Relaxed structures from a DFT study of an adlayer of atomic N on Si-terminated C49-TiSi2(021) (axes a < c < b)

They can include metastable forms and reference structures, such as a clean host or a free molecule. Learned potentials proposed many of the starting structures, and made any amorphous part.

A slab (NSi60Ti30), relaxed in rev-vdW-DF2 with the first 50 atoms held:
91
Lattice="11.7086 0 0 -1.6479 11.592 0 0 0 22.5" pbc="T T F"
Si 1.822 2.099 6
Si 10.859 4.418 6
Si 8.188 6.736 6
Si 5.517 9.055 6
Si 2.845 11.373 6
Si 8.806 2.053 6.371
Si 6.135 4.371 6.371
Si 3.464 6.689 6.371
Si 0.793 9.008 6.371
Si 9.83 11.326 6.371
Ti 7.108 0.096 7.026
Ti 4.437 2.414 7.026
Ti 1.766 4.732 7.026
Ti -0.906 7.051 7.026
Ti 8.132 9.369 7.026
Ti 11.299 2.226 7.299
Ti 8.627 4.544 7.299
Ti 5.956 6.863 7.299
Ti 3.285 9.181 7.299
Ti 0.614 11.499 7.299
Si 9.6 0.269 7.954
Si 6.929 2.587 7.954
Si 4.258 4.906 7.954
Si 1.586 7.224 7.954
Si -1.085 9.543 7.954
Si 4.876 0.222 8.325
Si 2.205 2.541 8.325
Si -0.466 4.859 8.325
Si 8.571 7.177 8.325
Si 5.9 9.496 8.325
Si 0.732 0.844 9.162
Si 9.77 3.162 9.162
Si 7.098 5.481 9.162
Si 4.427 7.799 9.162
Si 1.756 10.117 9.162
Si 7.717 0.797 9.533
Si 5.045 3.115 9.533
Si 2.374 5.434 9.533
Si -0.297 7.752 9.533
Si 8.74 10.07 9.533
Ti 3.347 1.158 10.188
Ti 0.676 3.477 10.188
Ti 9.713 5.795 10.188
Ti 7.042 8.114 10.188
Ti 4.371 10.432 10.188
Ti 10.209 0.97 10.46
Ti 7.538 3.289 10.46
Ti 4.866 5.607 10.46
Ti 2.195 7.926 10.46
Ti -0.476 10.244 10.46
Si 5.846 1.337 11.137
Si 3.174 3.655 11.131
Si 9.538 8.293 11.131
Si 6.867 10.613 11.137
Si 0.492 5.963 11.16
Si 1.151 1.321 11.506
Si 10.163 3.616 11.485
Si 7.512 5.962 11.506
Si 4.841 8.281 11.516
Si 2.174 10.595 11.516
Si 8.693 1.922 12.326
Si 6.048 4.269 12.329
Si 3.366 6.588 12.327
Si 0.706 8.897 12.327
Si 9.741 11.226 12.329
Si 3.931 1.827 12.81
Si 1.264 4.136 12.795
Si 10.283 6.471 12.795
Si 7.621 8.786 12.811
Si 4.964 11.115 12.823
Ti 11.244 2.203 13.338
Ti 8.613 4.487 13.338
Ti 5.916 6.81 13.336
Ti 3.247 9.137 13.349
Ti 0.567 11.453 13.336
Ti 6.462 2.073 13.606
Ti 3.799 4.37 13.605
Ti 1.118 6.685 13.649
Ti 10.157 9.013 13.605
Ti 7.509 11.327 13.606
Si 4.801 0.136 14.364
Si 2.141 2.437 14.352
Si 8.477 7.1 14.352
Si 5.825 9.409 14.364
Si -0.527 4.79 14.481
Si 3.552 6.792 14.64
Si 0.882 9.109 14.64
Si 8.912 2.174 14.747
N 10.062 3.498 14.738
Si 6.242 4.467 14.653
Si 9.91 11.445 14.653

A slab (NSi60Ti30), relaxed in rev-vdW-DF2 with the first 50 atoms held:
91
Lattice="11.7086 0 0 -1.6479 11.592 0 0 0 22.5" pbc="T T F"
Si 1.822 2.099 6
Si 10.859 4.418 6
Si 8.188 6.736 6
Si 5.517 9.055 6
Si 2.845 11.373 6
Si 8.806 2.053 6.371
Si 6.135 4.371 6.371
Si 3.464 6.689 6.371
Si 0.793 9.008 6.371
Si 9.83 11.326 6.371
Ti 7.108 0.096 7.026
Ti 4.437 2.414 7.026
Ti 1.766 4.732 7.026
Ti -0.906 7.051 7.026
Ti 8.132 9.369 7.026
Ti 11.299 2.226 7.299
Ti 8.627 4.544 7.299
Ti 5.956 6.863 7.299
Ti 3.285 9.181 7.299
Ti 0.614 11.499 7.299
Si 9.6 0.269 7.954
Si 6.929 2.587 7.954
Si 4.258 4.906 7.954
Si 1.586 7.224 7.954
Si -1.085 9.543 7.954
Si 4.876 0.222 8.325
Si 2.205 2.541 8.325
Si -0.466 4.859 8.325
Si 8.571 7.177 8.325
Si 5.9 9.496 8.325
Si 0.732 0.844 9.162
Si 9.77 3.162 9.162
Si 7.098 5.481 9.162
Si 4.427 7.799 9.162
Si 1.756 10.117 9.162
Si 7.717 0.797 9.533
Si 5.045 3.115 9.533
Si 2.374 5.434 9.533
Si -0.297 7.752 9.533
Si 8.74 10.07 9.533
Ti 3.347 1.158 10.188
Ti 0.676 3.477 10.188
Ti 9.713 5.795 10.188
Ti 7.042 8.114 10.188
Ti 4.371 10.432 10.188
Ti 10.209 0.97 10.46
Ti 7.538 3.289 10.46
Ti 4.866 5.607 10.46
Ti 2.195 7.926 10.46
Ti -0.476 10.244 10.46
Si 5.839 1.336 11.136
Si 3.168 3.656 11.138
Si 0.498 5.97 11.111
Si 9.539 8.288 11.138
Si 6.867 10.606 11.136
Si 1.145 1.311 11.516
Si 10.187 3.643 11.512
Si 7.503 5.955 11.516
Si 4.85 8.273 11.506
Si 2.165 10.603 11.506
Si 8.719 1.952 12.327
Si 6.031 4.262 12.323
Si 3.39 6.563 12.319
Si 0.678 8.917 12.319
Si 9.737 11.208 12.323
Si 3.924 1.829 12.822
Si 1.251 4.141 12.793
Si 10.29 6.458 12.793
Si 7.624 8.779 12.822
Si 4.958 11.108 12.805
Ti 11.252 2.172 13.337
Ti 8.58 4.491 13.337
Ti 3.242 9.131 13.328
Ti 5.905 6.835 13.359
Ti 0.593 11.445 13.359
Ti 6.468 2.057 13.61
Ti 3.781 4.385 13.63
Ti 1.107 6.672 13.555
Ti 10.175 8.997 13.629
Ti 7.492 11.33 13.61
Si -0.547 4.766 14.349
Si 4.796 0.131 14.352
Si 2.116 2.469 14.36
Si 8.512 7.08 14.36
Si 5.82 9.403 14.353
Si 8.891 2.151 14.642
Si 6.226 4.468 14.632
Si 9.913 11.43 14.632
Si 3.513 6.768 14.755
N 2.278 8.022 14.836
Si 0.864 9.07 14.755

A slab (N3Si60Ti30), relaxed in rev-vdW-DF2 with the first 50 atoms held:
93
Lattice="11.7086 0 0 -1.6479 11.592 0 0 0 22.5" pbc="T T F"
Si 1.822 2.099 6
Si 10.859 4.418 6
Si 8.188 6.736 6
Si 5.517 9.055 6
Si 2.845 11.373 6
Si 8.806 2.053 6.371
Si 6.135 4.371 6.371
Si 3.464 6.689 6.371
Si 0.793 9.008 6.371
Si 9.83 11.326 6.371
Ti 7.108 0.096 7.026
Ti 4.437 2.414 7.026
Ti 1.766 4.732 7.026
Ti -0.906 7.051 7.026
Ti 8.132 9.369 7.026
Ti 11.299 2.226 7.299
Ti 8.627 4.544 7.299
Ti 5.956 6.863 7.299
Ti 3.285 9.181 7.299
Ti 0.614 11.499 7.299
Si 9.6 0.269 7.954
Si 6.929 2.587 7.954
Si 4.258 4.906 7.954
Si 1.586 7.224 7.954
Si -1.085 9.543 7.954
Si 4.876 0.222 8.325
Si 2.205 2.541 8.325
Si -0.466 4.859 8.325
Si 8.571 7.177 8.325
Si 5.9 9.496 8.325
Si 0.732 0.844 9.162
Si 9.77 3.162 9.162
Si 7.098 5.481 9.162
Si 4.427 7.799 9.162
Si 1.756 10.117 9.162
Si 7.717 0.797 9.533
Si 5.045 3.115 9.533
Si 2.374 5.434 9.533
Si -0.297 7.752 9.533
Si 8.74 10.07 9.533
Ti 3.347 1.158 10.188
Ti 0.676 3.477 10.188
Ti 9.713 5.795 10.188
Ti 7.042 8.114 10.188
Ti 4.371 10.432 10.188
Ti 10.209 0.97 10.46
Ti 7.538 3.289 10.46
Ti 4.866 5.607 10.46
Ti 2.195 7.926 10.46
Ti -0.476 10.244 10.46
Si 3.168 3.66 11.143
Si 9.539 8.287 11.102
Si 5.836 1.327 11.16
Si 0.504 5.984 11.156
Si 6.863 10.603 11.151
Si 1.154 1.328 11.52
Si 10.187 3.632 11.516
Si 7.518 5.957 11.506
Si 4.83 8.236 11.467
Si 2.142 10.578 11.479
Si 8.714 1.943 12.328
Si 6.051 4.267 12.329
Si 3.346 6.563 12.331
Si 0.694 8.87 12.313
Si 9.712 11.255 12.332
Si 3.926 1.842 12.798
Si 10.295 6.493 12.812
Si 7.624 8.774 12.768
Si 4.972 11.1 12.792
Si 1.272 4.181 12.856
Ti 8.595 4.51 13.341
Ti 5.897 6.855 13.339
Ti 3.295 9.155 13.302
Ti 11.289 2.193 13.369
Ti 0.597 11.429 13.387
Ti 10.123 9.021 13.539
Ti 6.474 2.06 13.634
Ti 3.825 4.386 13.602
Ti 7.506 11.329 13.627
Ti 1.136 6.805 13.662
Si 8.495 7.101 14.343
Si 2.118 2.451 14.352
Si -0.536 4.84 14.376
Si 4.837 0.18 14.467
Si 5.896 9.426 14.481
Si 8.91 2.182 14.636
Si 6.233 4.503 14.648
Si 3.557 6.872 14.744
N 4.74 8.169 14.729
N 2.199 10.374 14.72
Si 9.86 11.409 14.775
Si 0.901 9.2 14.933
N -0.473 10.315 14.873

A slab (N3Si60Ti30), relaxed in rev-vdW-DF2 with the first 50 atoms held:
93
Lattice="11.7086 0 0 -1.6479 11.592 0 0 0 22.5" pbc="T T F"
Si 1.822 2.099 6
Si 10.859 4.418 6
Si 8.188 6.736 6
Si 5.517 9.055 6
Si 2.845 11.373 6
Si 8.806 2.053 6.371
Si 6.135 4.371 6.371
Si 3.464 6.689 6.371
Si 0.793 9.008 6.371
Si 9.83 11.326 6.371
Ti 7.108 0.096 7.026
Ti 4.437 2.414 7.026
Ti 1.766 4.732 7.026
Ti -0.906 7.051 7.026
Ti 8.132 9.369 7.026
Ti 11.299 2.226 7.299
Ti 8.627 4.544 7.299
Ti 5.956 6.863 7.299
Ti 3.285 9.181 7.299
Ti 0.614 11.499 7.299
Si 9.6 0.269 7.954
Si 6.929 2.587 7.954
Si 4.258 4.906 7.954
Si 1.586 7.224 7.954
Si -1.085 9.543 7.954
Si 4.876 0.222 8.325
Si 2.205 2.541 8.325
Si -0.466 4.859 8.325
Si 8.571 7.177 8.325
Si 5.9 9.496 8.325
Si 0.732 0.844 9.162
Si 9.77 3.162 9.162
Si 7.098 5.481 9.162
Si 4.427 7.799 9.162
Si 1.756 10.117 9.162
Si 7.717 0.797 9.533
Si 5.045 3.115 9.533
Si 2.374 5.434 9.533
Si -0.297 7.752 9.533
Si 8.74 10.07 9.533
Ti 3.347 1.158 10.188
Ti 0.676 3.477 10.188
Ti 9.713 5.795 10.188
Ti 7.042 8.114 10.188
Ti 4.371 10.432 10.188
Ti 10.209 0.97 10.46
Ti 7.538 3.289 10.46
Ti 4.866 5.607 10.46
Ti 2.195 7.926 10.46
Ti -0.476 10.244 10.46
Si 5.851 1.342 11.137
Si 6.87 10.618 11.137
Si 3.171 3.647 11.158
Si 0.494 5.965 11.157
Si 9.53 8.289 11.159
Si 1.141 1.3 11.481
Si 10.173 3.628 11.472
Si 7.493 5.949 11.48
Si 4.841 8.281 11.508
Si 2.175 10.596 11.507
Si 8.715 1.946 12.319
Si 6.029 4.264 12.328
Si 3.38 6.591 12.341
Si 0.706 8.912 12.34
Si 9.739 11.205 12.328
Si 3.958 1.842 12.802
Si 1.264 4.148 12.777
Si 10.295 6.472 12.777
Si 7.632 8.815 12.804
Si 4.969 11.122 12.834
Ti 11.278 2.204 13.317
Ti 8.61 4.52 13.317
Ti 5.964 6.825 13.346
Ti 0.577 11.502 13.346
Ti 3.259 9.151 13.35
Ti 6.5 2.091 13.604
Ti 3.801 4.403 13.636
Ti 1.129 6.697 13.63
Ti 10.191 9.02 13.636
Ti 7.522 11.367 13.604
Si 4.826 0.149 14.361
Si 5.834 9.437 14.363
Si 2.174 2.474 14.47
Si -0.517 4.801 14.468
Si 8.509 7.136 14.47
Si 8.935 2.201 14.738
Si 6.284 4.505 14.739
Si 3.587 6.809 14.66
Si 0.893 9.146 14.66
Si 9.944 11.492 14.739
N 1.017 1.23 14.768
N 10.079 3.522 14.768
N 7.44 5.817 14.768

A slab (N3Si60Ti30), relaxed in rev-vdW-DF2 with the first 50 atoms held:
93
Lattice="11.7086 0 0 -1.6479 11.592 0 0 0 22.5" pbc="T T F"
Si 1.822 2.099 6
Si 10.859 4.418 6
Si 8.188 6.736 6
Si 5.517 9.055 6
Si 2.845 11.373 6
Si 8.806 2.053 6.371
Si 6.135 4.371 6.371
Si 3.464 6.689 6.371
Si 0.793 9.008 6.371
Si 9.83 11.326 6.371
Ti 7.108 0.096 7.026
Ti 4.437 2.414 7.026
Ti 1.766 4.732 7.026
Ti -0.906 7.051 7.026
Ti 8.132 9.369 7.026
Ti 11.299 2.226 7.299
Ti 8.627 4.544 7.299
Ti 5.956 6.863 7.299
Ti 3.285 9.181 7.299
Ti 0.614 11.499 7.299
Si 9.6 0.269 7.954
Si 6.929 2.587 7.954
Si 4.258 4.906 7.954
Si 1.586 7.224 7.954
Si -1.085 9.543 7.954
Si 4.876 0.222 8.325
Si 2.205 2.541 8.325
Si -0.466 4.859 8.325
Si 8.571 7.177 8.325
Si 5.9 9.496 8.325
Si 0.732 0.844 9.162
Si 9.77 3.162 9.162
Si 7.098 5.481 9.162
Si 4.427 7.799 9.162
Si 1.756 10.117 9.162
Si 7.717 0.797 9.533
Si 5.045 3.115 9.533
Si 2.374 5.434 9.533
Si -0.297 7.752 9.533
Si 8.74 10.07 9.533
Ti 3.347 1.158 10.188
Ti 0.676 3.477 10.188
Ti 9.713 5.795 10.188
Ti 7.042 8.114 10.188
Ti 4.371 10.432 10.188
Ti 10.209 0.97 10.461
Ti 7.538 3.289 10.461
Ti 4.866 5.607 10.461
Ti 2.195 7.926 10.461
Ti -0.476 10.244 10.461
Si 3.172 3.662 11.131
Si 9.545 8.293 11.131
Si 5.838 1.331 11.156
Si 0.496 5.968 11.167
Si 6.862 10.604 11.156
Si 1.15 1.327 11.498
Si 10.168 3.621 11.487
Si 7.518 5.962 11.497
Si 4.832 8.257 11.477
Si 2.152 10.583 11.477
Si 8.699 1.929 12.333
Si 6.061 4.273 12.336
Si 3.358 6.579 12.325
Si 0.698 8.887 12.325
Si 9.743 11.239 12.336
Si 3.926 1.844 12.793
Si 1.284 4.157 12.817
Si 10.301 6.492 12.818
Si 7.639 8.784 12.792
Si 4.966 11.118 12.789
Ti 11.258 2.22 13.344
Ti 8.627 4.503 13.345
Ti 5.91 6.851 13.336
Ti 3.274 9.169 13.319
Ti 0.609 11.452 13.336
Ti 6.467 2.085 13.63
Ti 3.831 4.385 13.592
Ti 1.152 6.724 13.647
Ti 10.168 9.047 13.592
Ti 7.519 11.333 13.63
Si 2.15 2.46 14.352
Si 8.498 7.112 14.352
Si 4.81 0.187 14.466
Si -0.516 4.8 14.46
Si 5.875 9.425 14.467
Si 8.928 2.193 14.743
Si 6.253 4.503 14.663
Si 3.576 6.857 14.735
Si 0.943 9.142 14.735
Si 9.944 11.461 14.663
N 10.074 3.515 14.757
N 4.711 8.186 14.759
N 2.098 10.454 14.759

A slab (N3Si60Ti30), relaxed in rev-vdW-DF2 with the first 50 atoms held:
93
Lattice="11.7086 0 0 -1.6479 11.592 0 0 0 22.5" pbc="T T F"
Si 1.822 2.099 6
Si 10.859 4.418 6
Si 8.188 6.736 6
Si 5.517 9.055 6
Si 2.845 11.373 6
Si 8.806 2.053 6.371
Si 6.135 4.371 6.371
Si 3.464 6.689 6.371
Si 0.793 9.008 6.371
Si 9.83 11.326 6.371
Ti 7.108 0.096 7.026
Ti 4.437 2.414 7.026
Ti 1.766 4.732 7.026
Ti -0.906 7.051 7.026
Ti 8.132 9.369 7.026
Ti 11.299 2.226 7.299
Ti 8.627 4.544 7.299
Ti 5.956 6.863 7.299
Ti 3.285 9.181 7.299
Ti 0.614 11.499 7.299
Si 9.6 0.269 7.954
Si 6.929 2.587 7.954
Si 4.258 4.906 7.954
Si 1.586 7.224 7.954
Si -1.085 9.543 7.954
Si 4.876 0.222 8.325
Si 2.205 2.541 8.325
Si -0.466 4.859 8.325
Si 8.571 7.177 8.325
Si 5.9 9.496 8.325
Si 0.732 0.844 9.162
Si 9.77 3.162 9.162
Si 7.098 5.481 9.162
Si 4.427 7.799 9.162
Si 1.756 10.117 9.162
Si 7.717 0.797 9.533
Si 5.045 3.115 9.533
Si 2.374 5.434 9.533
Si -0.297 7.752 9.533
Si 8.74 10.07 9.533
Ti 3.347 1.158 10.188
Ti 0.676 3.477 10.188
Ti 9.713 5.795 10.188
Ti 7.042 8.114 10.188
Ti 4.371 10.432 10.188
Ti 10.209 0.97 10.46
Ti 7.538 3.289 10.46
Ti 4.866 5.607 10.46
Ti 2.195 7.926 10.46
Ti -0.476 10.244 10.46
Si 5.842 1.335 11.137
Si 3.171 3.659 11.142
Si 0.501 5.974 11.137
Si 9.526 8.278 11.13
Si 6.862 10.598 11.161
Si 1.143 1.334 11.506
Si 10.187 3.624 11.509
Si 7.503 5.936 11.474
Si 4.809 8.26 11.479
Si 2.181 10.599 11.499
Si 8.719 1.933 12.327
Si 6.036 4.254 12.319
Si 3.345 6.567 12.322
Si 0.728 8.895 12.325
Si 9.715 11.245 12.333
Si 3.954 1.859 12.819
Si 1.269 4.168 12.844
Si 10.308 6.457 12.774
Si 7.621 8.776 12.775
Si 4.96 11.108 12.806
Ti 8.577 4.534 13.334
Ti 5.934 6.837 13.325
Ti 0.586 11.473 13.329
Ti 11.295 2.185 13.372
Ti 3.272 9.152 13.353
Ti 6.5 2.071 13.601
Ti 3.832 4.405 13.601
Ti 1.119 6.737 13.617
Ti 10.155 8.996 13.562
Ti 7.507 11.321 13.647
Si 4.797 0.14 14.341
Si 2.139 2.462 14.356
Si -0.541 4.797 14.361
Si 8.566 7.095 14.507
Si 5.843 9.447 14.49
Si 8.903 2.187 14.641
Si 6.24 4.526 14.74
N 7.37 5.868 14.73
Si 3.609 6.807 14.73
N 4.766 8.123 14.745
Si 0.873 9.102 14.771
N -0.378 10.349 14.824
Si 9.914 11.407 14.771

A slab (N5Si60Ti30), relaxed in rev-vdW-DF2 with the first 50 atoms held:
95
Lattice="11.7086 0 0 -1.6479 11.592 0 0 0 22.5" pbc="T T F"
Si 1.822 2.099 6
Si 10.859 4.418 6
Si 8.188 6.736 6
Si 5.517 9.055 6
Si 2.845 11.373 6
Si 8.806 2.053 6.371
Si 6.135 4.371 6.371
Si 3.464 6.689 6.371
Si 0.793 9.008 6.371
Si 9.83 11.326 6.371
Ti 7.108 0.096 7.026
Ti 4.437 2.414 7.026
Ti 1.766 4.732 7.026
Ti -0.906 7.051 7.026
Ti 8.132 9.369 7.026
Ti 11.299 2.226 7.299
Ti 8.627 4.544 7.299
Ti 5.956 6.863 7.299
Ti 3.285 9.181 7.299
Ti 0.614 11.499 7.299
Si 9.6 0.269 7.954
Si 6.929 2.587 7.954
Si 4.258 4.906 7.954
Si 1.586 7.224 7.954
Si -1.085 9.543 7.954
Si 4.876 0.222 8.325
Si 2.205 2.541 8.325
Si -0.466 4.859 8.325
Si 8.571 7.177 8.325
Si 5.9 9.496 8.325
Si 0.732 0.844 9.162
Si 9.77 3.162 9.162
Si 7.098 5.481 9.162
Si 4.427 7.799 9.162
Si 1.756 10.117 9.162
Si 7.717 0.797 9.533
Si 5.045 3.115 9.533
Si 2.374 5.434 9.533
Si -0.297 7.752 9.533
Si 8.74 10.07 9.533
Ti 3.347 1.158 10.188
Ti 0.676 3.477 10.188
Ti 9.713 5.795 10.188
Ti 7.042 8.114 10.188
Ti 4.371 10.432 10.188
Ti 10.209 0.97 10.46
Ti 7.538 3.289 10.46
Ti 4.866 5.607 10.46
Ti 2.195 7.926 10.46
Ti -0.476 10.244 10.46
Si 5.843 1.345 11.143
Si 0.495 5.96 11.12
Si 3.176 3.658 11.179
Si 9.539 8.291 11.151
Si 6.864 10.611 11.163
Si 1.142 1.296 11.482
Si 10.178 3.631 11.471
Si 7.505 5.934 11.461
Si 4.822 8.261 11.48
Si 2.182 10.603 11.51
Si 8.722 1.951 12.319
Si 6.029 4.273 12.328
Si 3.382 6.558 12.33
Si 0.688 8.95 12.344
Si 9.732 11.21 12.331
Si 1.27 4.178 12.788
Si 10.29 6.466 12.758
Si 7.665 8.809 12.805
Si 4.968 11.141 12.815
Si 3.953 1.865 12.851
Ti 11.291 2.225 13.321
Ti 8.608 4.537 13.32
Ti 5.99 6.861 13.302
Ti 3.289 9.127 13.393
Ti 0.595 11.505 13.366
Ti 1.083 6.719 13.546
Ti 6.506 2.106 13.595
Ti 10.213 9.035 13.63
Ti 7.528 11.383 13.637
Ti 3.827 4.498 13.688
Si 4.807 0.135 14.355
Si 5.885 9.463 14.447
Si 2.159 2.521 14.484
Si -0.515 4.832 14.485
Si 8.566 7.13 14.466
Si 8.948 2.217 14.729
Si 6.26 4.574 14.736
N 4.884 8.085 14.743
Si 9.944 11.521 14.735
N 1.018 1.255 14.77
N 10.092 3.538 14.764
N 7.456 5.847 14.765
Si 0.841 9.114 14.794
N 2.205 7.996 14.872
Si 3.597 6.9 14.955

A slab (N5Si60Ti30), relaxed in rev-vdW-DF2 with the first 50 atoms held:
95
Lattice="11.7086 0 0 -1.6479 11.592 0 0 0 22.5" pbc="T T F"
Si 1.822 2.099 6
Si 10.859 4.418 6
Si 8.188 6.736 6
Si 5.517 9.055 6
Si 2.845 11.373 6
Si 8.806 2.053 6.371
Si 6.135 4.371 6.371
Si 3.464 6.689 6.371
Si 0.793 9.008 6.371
Si 9.83 11.326 6.371
Ti 7.108 0.096 7.026
Ti 4.437 2.414 7.026
Ti 1.766 4.732 7.026
Ti -0.906 7.051 7.026
Ti 8.132 9.369 7.026
Ti 11.299 2.226 7.299
Ti 8.627 4.544 7.299
Ti 5.956 6.863 7.299
Ti 3.285 9.181 7.299
Ti 0.614 11.499 7.299
Si 9.6 0.269 7.954
Si 6.929 2.587 7.954
Si 4.258 4.906 7.954
Si 1.586 7.224 7.954
Si -1.085 9.543 7.954
Si 4.876 0.222 8.325
Si 2.205 2.541 8.325
Si -0.466 4.859 8.325
Si 8.571 7.177 8.325
Si 5.9 9.496 8.325
Si 0.732 0.844 9.162
Si 9.77 3.162 9.162
Si 7.098 5.481 9.162
Si 4.427 7.799 9.162
Si 1.756 10.117 9.162
Si 7.717 0.797 9.533
Si 5.045 3.115 9.533
Si 2.374 5.434 9.533
Si -0.297 7.752 9.533
Si 8.74 10.07 9.533
Ti 3.347 1.158 10.188
Ti 0.676 3.477 10.188
Ti 9.713 5.795 10.188
Ti 7.042 8.114 10.188
Ti 4.371 10.432 10.188
Ti 10.209 0.97 10.461
Ti 7.538 3.289 10.461
Ti 4.866 5.607 10.461
Ti 2.195 7.926 10.461
Ti -0.476 10.244 10.461
Si 5.846 1.339 11.159
Si 3.175 3.658 11.159
Si 0.503 5.976 11.159
Si 9.541 8.294 11.159
Si 6.87 10.613 11.159
Si 1.143 1.317 11.476
Si 10.18 3.636 11.476
Si 7.508 5.953 11.476
Si 4.838 8.273 11.476
Si 2.166 10.59 11.477
Si 8.727 1.961 12.335
Si 6.055 4.279 12.335
Si 3.385 6.598 12.335
Si 0.713 8.916 12.335
Si 9.75 11.234 12.335
Si 3.954 1.857 12.792
Si 1.284 4.176 12.791
Si 10.32 6.495 12.791
Si 7.649 8.813 12.792
Si 4.978 11.131 12.792
Ti 11.299 2.227 13.317
Ti 8.628 4.544 13.318
Ti 5.956 6.864 13.318
Ti 3.286 9.181 13.318
Ti 0.614 11.501 13.318
Ti 6.511 2.106 13.64
Ti 3.84 4.424 13.64
Ti 1.168 6.743 13.64
Ti 10.206 9.06 13.64
Ti 7.535 11.379 13.64
Si 4.841 0.181 14.446
Si 2.17 2.5 14.445
Si -0.501 4.819 14.445
Si 8.535 7.137 14.446
Si 5.865 9.456 14.445
Si 8.964 2.235 14.744
Si 6.293 4.553 14.744
Si 3.622 6.871 14.744
Si 0.95 9.19 14.744
Si 9.988 11.508 14.744
N 1.069 1.229 14.808
N 10.105 3.549 14.808
N 7.433 5.867 14.809
N 4.763 8.186 14.808
N 2.09 10.505 14.809

A slab (N5Si60Ti30), relaxed in rev-vdW-DF2 with the first 50 atoms held:
95
Lattice="11.7086 0 0 -1.6479 11.592 0 0 0 22.5" pbc="T T F"
Si 1.822 2.099 6
Si 10.859 4.418 6
Si 8.188 6.736 6
Si 5.517 9.055 6
Si 2.845 11.373 6
Si 8.806 2.053 6.371
Si 6.135 4.371 6.371
Si 3.464 6.689 6.371
Si 0.793 9.008 6.371
Si 9.83 11.326 6.371
Ti 7.108 0.096 7.026
Ti 4.437 2.414 7.026
Ti 1.766 4.732 7.026
Ti -0.906 7.051 7.026
Ti 8.132 9.369 7.026
Ti 11.299 2.226 7.299
Ti 8.627 4.544 7.299
Ti 5.956 6.863 7.299
Ti 3.285 9.181 7.299
Ti 0.614 11.499 7.299
Si 9.6 0.269 7.954
Si 6.929 2.587 7.954
Si 4.258 4.906 7.954
Si 1.586 7.224 7.954
Si -1.085 9.543 7.954
Si 4.876 0.222 8.325
Si 2.205 2.541 8.325
Si -0.466 4.859 8.325
Si 8.571 7.177 8.325
Si 5.9 9.496 8.325
Si 0.732 0.844 9.162
Si 9.77 3.162 9.162
Si 7.098 5.481 9.162
Si 4.427 7.799 9.162
Si 1.756 10.117 9.162
Si 7.717 0.797 9.533
Si 5.045 3.115 9.533
Si 2.374 5.434 9.533
Si -0.297 7.752 9.533
Si 8.74 10.07 9.533
Ti 3.347 1.158 10.188
Ti 0.676 3.477 10.188
Ti 9.713 5.795 10.188
Ti 7.042 8.114 10.188
Ti 4.371 10.432 10.188
Ti 10.209 0.97 10.46
Ti 7.538 3.289 10.46
Ti 4.866 5.607 10.46
Ti 2.195 7.926 10.46
Ti -0.476 10.244 10.46
Si 5.838 1.332 11.108
Si 0.491 5.959 11.123
Si 9.537 8.296 11.13
Si 3.17 3.655 11.169
Si 6.863 10.613 11.177
Si 1.134 1.276 11.467
Si 10.158 3.619 11.476
Si 7.524 5.946 11.494
Si 4.818 8.242 11.488
Si 2.181 10.597 11.509
Si 8.711 1.912 12.315
Si 6.011 4.302 12.329
Si 3.362 6.532 12.331
Si 0.683 8.937 12.326
Si 9.705 11.199 12.329
Si 3.916 1.835 12.811
Si 1.278 4.173 12.808
Si 10.275 6.472 12.767
Si 7.651 8.82 12.842
Si 4.951 11.136 12.807
Ti 11.317 2.216 13.308
Ti 5.984 6.873 13.338
Ti 8.6 4.479 13.371
Ti 3.282 9.111 13.387
Ti 0.568 11.499 13.357
Ti 6.423 2.08 13.542
Ti 1.069 6.719 13.55
Ti 10.205 9.023 13.594
Ti 3.832 4.452 13.668
Ti 7.505 11.453 13.681
Si 4.776 0.125 14.335
Si 8.523 7.081 14.338
Si 2.182 2.512 14.501
Si -0.542 4.86 14.494
Si 5.867 9.487 14.471
N 1.04 1.232 14.733
N 10.215 3.423 14.704
N 4.861 8.092 14.733
Si 9.918 11.531 14.732
Si 6.178 4.492 14.764
Si 0.824 9.127 14.78
Si 8.911 2.256 14.944
N 7.528 3.361 14.874
N 2.185 8.004 14.862
Si 3.573 6.912 14.99
